Relaxed structures: amorphous W57Si31Nb12

A learned potential made each cell by melting and quenching, and DFT then relaxed it at 0 K.

A cell of the glass, with its volume free (12 Nb, 31 Si and 57 W atoms), relaxed in r2SCAN:
100
Lattice="11.5444 0 0 0 11.5444 0 0 0 11.5444" pbc="T T T"
W 3.178 5.953 0.178
W 5.924 2.314 0.537
W 7.906 7.003 0.613
Si 1.091 2.893 0.802
W 6.452 9.334 0.931
W 8.248 0.317 0.98
Si 8.428 2.98 1.244
Nb 3.573 8.45 1.203
Si 5.542 6.731 1.307
Si 4.558 4.208 1.447
Si 10.614 11.427 1.462
Si 5.578 0.113 1.744
W 9.233 9.14 1.704
Si 10.399 6.789 1.782
W 0.765 9.57 1.796
W 3.63 1.885 2.018
W 1.385 6.743 2.197
W 6.855 4.753 2.318
W 10.863 4.315 2.379
W 2.245 4.187 2.491
W 3.001 10.919 2.604
W 0.874 1.172 2.652
W 10.013 2.017 3.118
W 4.027 6.11 3.115
Nb 7.142 1.77 3.204
W 7.178 10.343 3.212
W 6.626 7.688 3.407
Si 4.723 9.357 3.572
W 9.87 10.96 3.826
Si 8.503 3.866 4.01
Nb 8.968 6.334 3.957
W 2.271 8.404 3.964
W 4.661 3.527 4.078
W 11.066 8.529 4.062
Si 0.768 3.239 4.242
Si 1.023 10.776 4.235
Nb 5.039 0.351 4.372
Si 0.347 6.203 4.515
Si 6.374 5.462 4.614
W 2.604 1.653 4.669
Si 8.566 8.784 4.677
W 4.468 7.42 5.335
Si 7.614 11.531 5.28
W 11.332 1.223 5.526
Si 6.281 2.282 5.547
W 10.604 4.249 5.521
Nb 2.675 4.852 5.558
W 3.243 10.339 5.628
W 8.753 2.064 5.782
W 6.074 9.62 5.837
W 0.135 10.014 6.417
W 6.963 7.094 6.466
W 10.161 7.399 6.452
W 8.37 4.873 6.588
Nb 1.832 7.817 6.623
W 5.558 4.391 6.675
W 4.115 1.779 6.783
Si 1.883 0.509 6.92
Si 0.577 5.695 6.917
Si 9.834 0.17 7.136
Si 8.28 9.171 7.068
Nb 1.16 3.04 7.182
Si 4.03 8.892 7.432
Si 7.232 2.778 7.765
W 4.448 6.395 7.826
Nb 7.347 0.093 7.92
Si 3.492 3.841 8.004
Nb 9.776 2.639 8.322
W 4.452 11.164 8.42
W 10.118 9.682 8.543
W 10.463 5.258 8.632
W 6.217 8.924 8.591
W 1.76 10.106 8.615
W 0.146 0.723 8.849
W 8.549 7.163 8.813
W 0.286 7.648 8.848
W 7.023 5.026 8.93
W 1.989 5.474 9.001
Si 2.651 1.338 9.267
W 5.177 2.283 9.315
Si 0.402 3.343 9.678
W 3.131 7.852 9.664
Si 9.211 0.283 9.877
Si 4.611 4.943 9.886
W 7.785 2.417 10.269
W 5.781 7.182 10.47
W 8.213 9.471 10.516
Si 4.787 9.564 10.548
W 6.512 11.487 10.512
W 10.139 7.546 10.841
W 11.202 10.11 10.877
W 3.2 3.201 11.048
Nb 9.384 4.834 11.079
Si 2.286 9.889 11.097
W 3.977 0.278 11.271
Si 6.845 4.679 11.377
Nb 0.474 5.246 11.447
Si 1.171 7.793 11.401
W 1.443 0.618 11.538
Nb 10.464 1.973 11.456

A cell of the glass, with its volume free (12 Nb, 31 Si and 57 W atoms), relaxed in r2SCAN:
100
Lattice="11.5482 0 0 0 11.5482 0 0 0 11.5482" pbc="T T T"
W 7.456 10.489 0.013
W 5.291 2.793 0.097
Si 7.491 7.825 0.1
W 10.008 8.842 0.107
Si 5.209 6.318 0.48
Si 0.386 7.096 0.736
Si 2.588 11.283 0.725
W 9.338 6.349 0.811
Si 5.125 0.157 0.855
Si 1.023 3.173 0.865
Si 0.157 10.744 1.005
W 10.277 2.02 1.127
W 3.153 4.617 1.108
W 1.986 9.009 1.233
Si 3.201 7.013 1.331
Si 7.726 1.275 1.525
W 3.201 1.972 1.453
Nb 5.29 8.747 1.469
Nb 8.367 3.85 1.993
Si 5.606 4.269 2.006
W 11.226 4.969 2.01
W 9.515 11.025 2.105
W 8.268 8.728 2.332
W 6.943 6.393 2.426
W 1.001 1.114 2.631
W 6.679 11.002 2.737
W 3.915 10.915 2.946
W 5.541 1.848 2.98
W 1.492 6.536 3.046
Nb 10.87 8.188 2.964
Si 9.245 6.152 3.299
Nb 1.836 3.82 3.518
Nb 4.388 5.989 3.519
W 3.279 8.438 3.508
W 0.971 10.274 3.524
W 10.922 2.84 3.878
W 8.536 1.626 3.962
Nb 6.071 8.897 4.339
Si 10.744 0.352 4.35
W 6.453 3.959 4.412
Si 8.552 10.31 4.391
W 3.237 1.346 4.518
Si 8.884 4.068 4.714
Si 3.934 3.756 4.803
Nb 11.002 5.718 5.101
Si 6.491 6.443 5.07
W 8.626 7.826 5.069
Si 1.259 7.951 5.053
Nb 6.474 0.297 5.541
W 2.83 10.15 5.529
W 2.352 5.634 5.888
W 4.09 7.649 5.939
Nb 11.053 9.71 5.89
W 1.056 1.044 6.036
Si 0.867 3.632 6.032
Si 5.073 2.291 6.245
Si 9.081 0.599 6.282
Si 5.262 9.82 6.545
W 10.071 2.89 6.612
W 7.449 2.751 6.656
W 5.12 4.963 6.687
W 8.362 5.537 6.677
W 8.139 9.883 6.86
W 3.841 0.325 7.289
W 3.066 3.168 7.415
Si 9.727 7.669 7.384
W 6.62 7.75 7.413
Nb 1.284 7.825 7.595
Si 1.437 10.472 7.567
W 10.906 5.407 7.966
W 10.978 0.352 8.199
Si 4.149 6.852 8.253
W 3.564 9.324 8.431
Si 2.04 5.318 8.453
W 8.125 0.787 8.647
Si 1.908 1.099 8.602
Nb 0.427 3.108 8.624
Si 6.592 5.402 8.652
Si 10.82 9.502 8.699
W 6.028 10.578 8.745
W 5.734 2.801 8.836
W 8.645 3.803 8.827
W 8.406 9.141 9.4
W 8.685 6.531 9.558
W 11.243 7.255 9.83
W 4.38 5.004 9.901
Si 10.187 1.992 9.96
W 5.753 7.942 9.969
W 3.788 0.53 10.151
W 2.735 3.039 10.213
Nb 1.326 10.026 10.224
W 2.606 7.312 10.312
Si 6.229 0.786 10.373
W 1.115 5.153 10.769
W 9.918 11.289 10.788
W 7.984 2.35 10.95
Si 3.965 9.604 10.893
W 0.879 1.172 10.962
W 10.145 4.296 10.961
W 7.064 4.937 11.142

A cell of the glass, with its volume free (12 Nb, 31 Si and 57 W atoms), relaxed in r2SCAN:
100
Lattice="11.5486 0 0 0 11.5486 0 0 0 11.5486" pbc="T T T"
Si 0.1 5.534 0.043
W 8.335 2.761 0.113
Si 2.442 5.657 0.123
W 1.144 8.196 0.211
Si 1.446 0.257 0.275
Nb 9.748 7.346 0.329
Si 7.712 5.483 0.351
W 4.948 10.575 0.545
W 6.809 8.101 0.621
Nb 1.256 3.096 0.735
W 3.691 7.871 0.907
Si 9.041 9.649 0.966
W 5.89 3.805 1.131
Nb 3.639 1.595 1.225
W 9.981 4.898 1.622
W 6.435 1.255 1.669
Si 10.329 2.511 1.784
Si 7.014 10.446 1.792
W 9.24 0.325 1.99
Si 5.389 6.333 1.966
W 2.819 10.637 2.044
Nb 3.277 4.478 2.299
W 0.993 6.175 2.335
W 11.096 9.363 2.305
W 0.535 0.959 2.607
W 8.01 3.24 2.734
W 7.813 6.276 2.723
Si 1.945 8.472 2.726
W 5.301 8.888 2.835
Si 0.648 3.781 3.079
Si 10.191 7.19 3.088
Si 4.917 2.682 3.283
W 8.201 8.947 3.368
W 4.661 0.198 3.704
W 3.503 6.759 3.791
W 2.465 2.019 4.032
W 5.791 4.904 3.99
Nb 7.497 0.079 4.072
W 1.09 10.507 4.162
Si 10.061 10.915 4.299
W 9.687 2.018 4.426
Nb 10.607 5.197 4.697
W 3.445 9.279 4.717
W 0.734 7.65 4.784
Si 8.116 4.815 4.888
W 6.872 2.421 5.073
W 1.921 4.867 5.084
Si 5.92 9.818 5.089
Si 0.331 2.926 5.233
Nb 5.846 7.325 5.248
Si 9.762 7.411 5.783
W 4.371 2.786 5.903
W 3.146 0.204 6.044
Si 4.242 5.329 5.989
W 8.239 9.494 5.981
Nb 0.112 0.639 6.123
W 2.884 7.351 6.541
W 10.817 9.58 6.45
Si 1.725 9.677 6.482
W 5.861 0.195 6.563
W 8.716 0.541 6.561
Si 8.769 3.084 6.662
W 6.54 4.836 6.809
W 1.995 2.592 7.222
W 0.267 6.627 7.212
Si 7.464 7.322 7.195
W 11.17 3.956 7.43
W 9.08 5.48 7.435
Si 2.283 5.107 7.552
W 6.482 2.444 7.795
Nb 3.924 9.512 7.842
Si 4.103 1.324 8.202
W 5.122 6.728 8.153
Nb 6.754 9.51 8.323
W 1.591 11.487 8.379
W 9.633 8.012 8.483
W 4.2 3.896 8.689
W 0.922 8.992 8.745
Nb 9.93 11.001 8.685
Si 7.306 0.394 8.778
Si 11.511 1.806 8.814
W 8.967 2.316 9.112
Nb 2.675 6.971 9.52
W 1.153 4.431 9.619
Si 5.021 11.007 9.652
W 6.813 4.29 9.769
Si 11.506 6.926 9.753
W 7.35 6.958 9.768
W 2.464 1.896 10.057
W 9.524 5.184 10.052
Si 4.976 8.44 10.209
Si 8.475 9.216 10.283
W 5.618 1.797 10.459
W 2.76 9.966 10.565
Si 10.753 3.304 10.839
W 10.992 9.86 10.783
W 5.001 5.908 10.985
W 7.965 0.031 11.094
W 10.713 0.939 11.223
Si 3.856 3.655 11.184

A cell of the glass, with its volume free (12 Nb, 31 Si and 57 W atoms), relaxed in r2SCAN:
100
Lattice="11.5382 0 0 0 11.5382 0 0 0 11.5382" pbc="T T T"
Nb 6.548 5.002 0.042
W 7.727 7.359 0.059
W 1.114 4.061 0.338
W 3.721 5.729 0.42
W 6.648 2.455 0.458
W 6.246 11.431 0.619
Si 11.014 10.954 0.815
W 5.745 8.783 0.852
W 1.719 1.211 0.987
Si 1.211 6.722 1.002
Si 8.275 9.689 1.109
W 8.86 0.776 1.474
Si 8.881 5.782 1.526
W 10.302 7.908 1.528
W 3.714 10.318 1.514
Si 3.247 3.541 1.573
Si 10.862 2.526 1.672
W 1.19 9.592 1.833
Si 5.624 6.508 1.96
W 4.338 1.389 2.171
W 11.252 5.009 2.284
W 3.217 7.659 2.397
W 5.484 4.034 2.569
Nb 8.52 3.555 2.699
Si 6.661 1.773 2.991
W 1.421 2.927 3.114
Nb 7.58 8.017 3.109
Si 2.235 0.325 3.197
W 11.289 0.569 3.226
W 9.777 9.934 3.186
Nb 6.824 10.694 3.173
W 0.795 7.516 3.446
Si 5.059 8.833 3.445
W 2.864 5.249 3.473
Si 7.349 5.488 3.775
Nb 9.72 6.493 4.009
W 8.763 1.207 4.266
Si 10.733 3.144 4.259
W 5.148 6.483 4.429
Si 1.073 9.922 4.418
W 3.985 2.505 4.525
Nb 3.784 10.698 4.651
W 6.412 3.551 5.098
W 0.427 5.578 5.099
Si 9.043 8.634 5.235
W 5.848 0.767 5.287
W 1.211 1.376 5.432
Si 2.112 3.836 5.504
Nb 2.984 7.917 5.494
Si 7.991 10.916 5.735
Nb 6.149 9.075 5.761
W 10.631 10.77 5.777
Nb 8.945 4.067 5.891
W 7.312 6.635 6.044
W 0.089 8.117 6.117
W 4.276 4.858 6.201
Si 10.222 1.62 6.287
Si 3.463 0.938 6.465
Si 9.698 6.551 6.623
W 0.035 3.638 6.845
W 1.834 10.453 6.817
W 7.622 1.822 6.992
Si 6.527 4.714 7.431
Si 4.186 9.737 7.356
W 2.016 5.852 7.468
W 4.797 7.1 7.594
W 8.921 8.988 7.635
W 5.203 2.473 7.665
W 6.382 11.102 7.811
Si 9.065 11.492 7.898
W 2.646 3.187 8.003
Nb 0.521 0.94 8.13
Si 11.482 9.65 8.312
Si 6.561 8.6 8.38
W 11.161 6.898 8.534
W 2.224 8.399 8.506
W 9.707 2.305 8.677
W 3.565 0.528 8.838
Si 9.577 4.784 8.831
W 7.71 6.394 9.075
W 4.623 5.008 9.176
W 7.23 3.388 9.414
W 0.373 3.989 9.393
Si 5.936 1.036 9.801
Si 9.413 8.315 10.047
W 4.639 9.881 10.028
W 10.096 10.84 10.02
Si 1.923 2.041 10.115
W 1.89 6.121 10.063
W 7.527 10.269 10.184
Si 5.241 7.204 10.28
Si 8.398 1.253 10.55
Nb 1.647 10.83 10.48
W 4.253 2.985 10.716
W 0.281 8.551 10.79
W 11.124 1.61 10.874
W 10.611 6.092 11.01
Si 3.879 0.529 11.281
W 2.921 8.336 11.29
Nb 9.374 3.709 11.391

A cell of the glass, with its volume free (12 Nb, 31 Si and 57 W atoms), relaxed in r2SCAN:
100
Lattice="11.5601 0 0 0 11.5601 0 0 0 11.5601" pbc="T T T"
W 10.855 9.944 0.221
W 10.813 7.111 0.346
Si 6.066 0.525 0.545
W 5.759 4.811 0.837
W 4.163 2.048 1.073
Si 1.554 9.248 1.083
W 8.274 11.031 1.1
W 10.736 1.247 1.331
W 5.939 9.419 1.429
W 1.773 6.807 1.464
Si 6.927 6.913 1.709
Si 1.752 1.806 1.896
W 4.386 6.934 1.865
W 3.605 11 1.864
W 7.227 2.576 1.961
W 0.325 4.052 2.036
W 8.779 5.172 2.062
W 8.99 8.176 2.052
W 3.07 4.378 2.163
Si 10.928 6.299 2.724
W 1.069 11.048 2.712
W 5.816 0.546 3.026
Si 9.52 3.074 3.021
W 0.007 8.632 2.966
W 9.983 10.758 3.044
Si 5.08 3.021 3.195
W 3.054 8.712 3.204
Si 7.483 10.259 3.322
W 6.048 5.308 3.526
W 11.501 1.703 3.802
W 6.206 8.202 3.861
W 8.28 1.106 3.984
W 3.036 1.504 4.064
Nb 1.663 6.217 4.209
Si 8.189 6.56 4.159
Si 4.143 10.776 4.297
Si 1.608 3.608 4.413
Si 4.267 6.726 4.434
W 10.804 4.684 4.662
W 8.928 8.898 4.771
Si 10.973 7.287 4.962
W 3.984 4.3 5.118
Nb 7.779 4.138 5.19
Si 1.314 11.449 5.151
W 5.416 1.722 5.434
W 1.313 8.994 5.429
Si 9.835 2.408 5.545
W 6.413 10.789 5.593
Nb 10.266 11.368 5.655
W 4.323 8.816 5.844
W 0.698 1.979 6.377
Si 6.94 8.305 6.378
W 9.176 6.813 6.515
W 7.715 1.609 6.599
W 3.096 6.593 6.607
W 3.311 11.323 6.595
Si 3.208 2.388 6.666
W 5.951 5.988 6.75
Si 10.454 9.079 6.848
W 1.448 4.477 6.957
W 10.177 4.28 7.129
W 0.432 7.123 7.284
W 8.234 10.254 7.453
Si 6.394 3.539 7.578
Si 2.402 8.888 7.65
Si 5.422 10.011 7.797
Nb 10.138 1.117 7.984
W 4.998 1.085 8.16
Nb 3.99 4.261 8.332
Si 8.245 5.66 8.371
Nb 0.38 10.383 8.618
W 1.869 1.458 8.693
Nb 4.502 7.666 8.77
Si 7.506 0.723 8.885
Si 2.062 5.973 8.939
W 7.297 7.998 8.95
Si 0.07 3.216 8.999
Nb 8.797 3.331 9.186
W 10.947 5.695 9.315
W 10.07 8.206 9.317
W 3.335 10.425 9.361
W 6.162 5.192 9.69
W 9.217 10.655 9.885
Nb 1.348 8.269 10.201
Nb 6.166 10.269 10.226
Si 3.769 1.141 10.342
Nb 6.014 2.449 10.294
W 11.099 1.082 10.404
Si 3.945 3.783 10.887
W 3.518 6.145 10.963
Nb 8.394 6.244 10.998
W 8.514 1.42 11.06
Si 5.835 7.46 11.068
W 1.61 2.777 11.21
Si 1.05 5.292 11.217
Si 8.299 8.819 11.289
W 10.458 3.824 11.386
W 1.801 11.471 11.407
Si 7.916 3.845 11.532
W 3.728 8.89 11.552

A cell of the glass, with its volume free (12 Nb, 31 Si and 57 W atoms), relaxed in r2SCAN:
100
Lattice="11.5533 0 0 0 11.5533 0 0 0 11.5533" pbc="T T T"
Si 8.209 10.335 0.134
W 9.165 3.992 0.265
Nb 1.211 10.449 0.32
W 8.711 1.328 0.368
Nb 2.743 3.663 0.426
W 7.132 5.747 0.405
W 4.431 6.033 0.525
Nb 5.756 8.768 0.549
Si 2.541 1 0.63
Si 3.08 8.526 0.765
W 4.947 1.395 1.207
W 11.545 1.867 1.256
Si 0.015 4.457 1.28
W 9.936 6.553 1.256
Nb 1.644 6.388 1.442
Si 7.459 2.755 1.94
W 10.024 10.671 1.901
W 7.997 8.356 2.095
W 6.918 11.385 2.229
W 5.395 3.979 2.305
Nb 3.614 10.638 2.427
Si 5.96 6.563 2.459
W 0.908 8.811 2.654
W 9.812 3.515 2.76
Si 1.012 11.504 2.759
Nb 2.71 2.079 2.868
Si 3.248 4.879 2.924
W 3.86 7.736 3.074
Si 5.867 9.32 3.098
W 9.094 1.098 3.407
W 8.067 5.469 3.351
Si 10.067 8.376 3.364
W 0.971 4.069 3.621
W 10.945 6.089 3.626
Si 4.929 1.009 3.822
Si 1.811 6.639 4.057
W 10.884 10.528 4.424
Nb 7.071 2.97 4.514
Si 2.495 9.409 4.521
W 8.217 9.776 4.475
W 0.319 1.602 4.661
W 5.139 5.332 4.75
W 6.584 7.526 4.675
Si 7.096 0.366 4.845
W 2.704 0.271 5.054
Nb 3.505 3.05 5.209
W 9.963 3.764 5.318
W 0.386 8.345 5.532
Nb 4.952 9.973 5.458
W 9.56 6.997 5.681
W 3.477 7.433 5.751
W 9.445 0.664 5.997
W 7.731 5.285 6.071
Si 0.848 3.381 6.248
W 0.679 5.806 6.191
W 5.394 1.389 6.352
Si 0.303 11.361 6.531
Si 3.429 5.079 6.735
Si 9.672 9.668 6.679
Si 5.838 3.875 6.815
W 7.272 8.533 6.975
W 2.171 9.727 7.143
W 8.101 2.584 7.25
W 7.22 11.123 7.338
W 5.536 6.401 7.375
Nb 2.116 1.234 7.519
W 10.05 4.623 7.715
W 10.918 2.004 7.875
Si 4.077 2.773 7.929
W 4.606 8.87 7.928
Si 8.429 6.67 8.023
W 2.484 6.861 8.147
W 11.184 8.164 8.15
W 4.588 11.475 8.362
W 1.872 3.918 8.55
Si 0.295 5.88 8.783
Si 6.487 1.811 8.921
W 7.328 4.56 9.033
W 11.471 10.767 8.97
W 9.014 0.376 9.136
W 8.877 9.059 9.076
W 4.471 4.794 9.411
Si 2.361 11.025 9.412
Si 6.326 9.717 9.479
Si 9.177 2.817 9.639
W 6.516 7.225 9.717
Si 4.094 7.49 10.01
W 1.759 8.616 9.998
W 3.782 1.871 10.145
W 9.543 6.132 10.073
W 1.052 1.568 10.231
W 11.463 3.89 10.318
Si 2.299 5.719 10.442
W 6.353 0.23 10.816
Si 0.169 6.82 11.01
Si 10.63 0.127 11.126
Nb 6.137 3.315 11.196
W 4.03 10.67 11.204
Si 8.232 7.892 11.271
Nb 10.506 8.961 11.326
